Relaxed structures: R-3m MgAl2Se4(0001) on R-3m RbHoS2(0001)

2 cells of MgAl2Se4(0001) on 2 of RbHoS2(0001), with [1-210] along [11-20]; the film is strained by +3.8% and +3.8% in the plane and −2.0% along its normal. The learned potential PET-MAD placed the film on the substrate, for up to three pairs of terminations. DFT then relaxed up to 6 Å on each side of the interface, with the rest of the substrate held and the rest of the film rigid, and the same atoms of each slab alone.

The interface (8 Al, 6 Ho, 4 Mg, 6 Rb, 12 S and 16 Se atoms), relaxed in r2SCAN+rVV10:
52
Lattice="-2.0112 3.4836 0 -6.0337 -3.4836 0 0 0 60.48" pbc="T T F"
Rb -4.047 -0.014 6.625
S -6.033 -1.158 8.704
S -2.02 -1.164 8.681
Ho -4.045 -2.333 10.188
Ho -2.001 1.166 10.15
S -4.012 0.009 11.664
S -0.016 -0.006 11.663
Rb -6.034 -1.161 13.977
Rb -2.011 -1.161 13.977
S -4.022 -2.322 16.315
S -2.011 1.161 16.315
Ho -4.022 0 17.779
Ho 0 0 17.779
S -6.034 -1.161 19.244
S -2.011 -1.161 19.244
Rb -4.022 -2.322 21.582
Rb -2.011 1.161 21.582
S -6.022 -3.477 23.907
S -4.031 -0.005 23.908
Ho -6.052 -1.172 25.395
Ho -1.993 -1.151 25.364
S -4.019 -2.321 26.835
S -2.013 1.16 26.825
Rb -4.012 0.005 28.878
Se -5.98 1.181 31.893
Se -1.969 1.172 31.877
Al -6 -1.153 32.872
Al -3.964 2.343 32.892
Se -5.986 -1.145 35.165
Se -3.973 2.34 35.183
Mg -5.986 1.178 36.565
Mg -1.964 1.178 36.565
Se -7.998 0.014 37.95
Se -3.975 0.014 37.95
Al -7.997 0.021 40.242
Al -3.974 0.021 40.242
Se -5.987 1.183 41.229
Se -1.965 1.183 41.229
Se -7.997 0.018 44.496
Se -3.975 0.018 44.496
Al -5.987 1.18 45.484
Al -1.965 1.18 45.484
Se -5.986 1.181 47.776
Se -1.964 1.181 47.776
Mg -7.997 0.017 49.161
Mg -3.975 0.017 49.161
Se -5.986 -1.147 50.549
Se -3.975 2.336 50.549
Al -5.988 -1.146 52.843
Al -3.976 2.337 52.843
Se -8 0.016 53.837
Se -3.978 0.016 53.837

The slab of R-3m RbHoS2(0001) alone (6 Ho, 6 Rb and 12 S atoms), relaxed in r2SCAN+rVV10:
24
Lattice="-2.0112 3.4836 0 -6.0337 -3.4836 0 0 0 35.84" pbc="T T F"
Rb -4.047 -0.014 6.766
S -6.033 -1.158 8.845
S -2.02 -1.164 8.822
Ho -4.045 -2.333 10.329
Ho -2.001 1.166 10.291
S -4.012 0.009 11.805
S -0.016 -0.006 11.803
Rb -6.034 -1.161 14.117
Rb -2.011 -1.161 14.117
S -4.022 -2.322 16.455
S -2.011 1.161 16.455
Ho -4.022 0 17.92
Ho 0 0 17.92
S -6.034 -1.161 19.384
S -2.011 -1.161 19.384
Rb -4.022 -2.322 21.722
Rb -2.011 1.161 21.722
S -6.022 -3.476 24.064
S -4.035 -0.006 24.068
Ho -6.055 -1.173 25.548
Ho -1.992 -1.15 25.516
S -4.021 -2.32 27.007
S -2.012 1.162 26.99
Rb -4.006 0.011 29.007

The strained slab of R-3m MgAl2Se4(0001) alone (8 Al, 4 Mg and 16 Se atoms), relaxed in r2SCAN+rVV10:
28
Lattice="-2.0112 3.4836 0 -6.0337 -3.4836 0 0 0 35.84" pbc="T T F"
Se -5.989 1.173 6.947
Se -1.966 1.174 6.946
Al -5.989 -1.148 7.943
Al -3.978 2.336 7.942
Se -5.988 -1.139 10.234
Se -3.977 2.345 10.234
Mg -5.989 1.184 11.621
Mg -1.967 1.184 11.621
Se -8.001 0.02 13.006
Se -3.979 0.02 13.006
Al -5.989 -3.457 15.299
Al -3.978 0.026 15.299
Se -3.979 -2.295 16.286
Se -1.968 1.188 16.286
Se -8.001 0.024 19.553
Se -3.978 0.024 19.553
Al -5.991 1.185 20.54
Al -1.968 1.185 20.54
Se -3.979 -2.297 22.832
Se -1.967 1.187 22.832
Mg -8.001 0.023 24.218
Mg -3.978 0.023 24.218
Se -5.989 -1.142 25.606
Se -3.978 2.342 25.606
Al -5.991 -1.141 27.899
Al -3.98 2.343 27.899
Se -8.004 0.021 28.894
Se -3.981 0.021 28.894
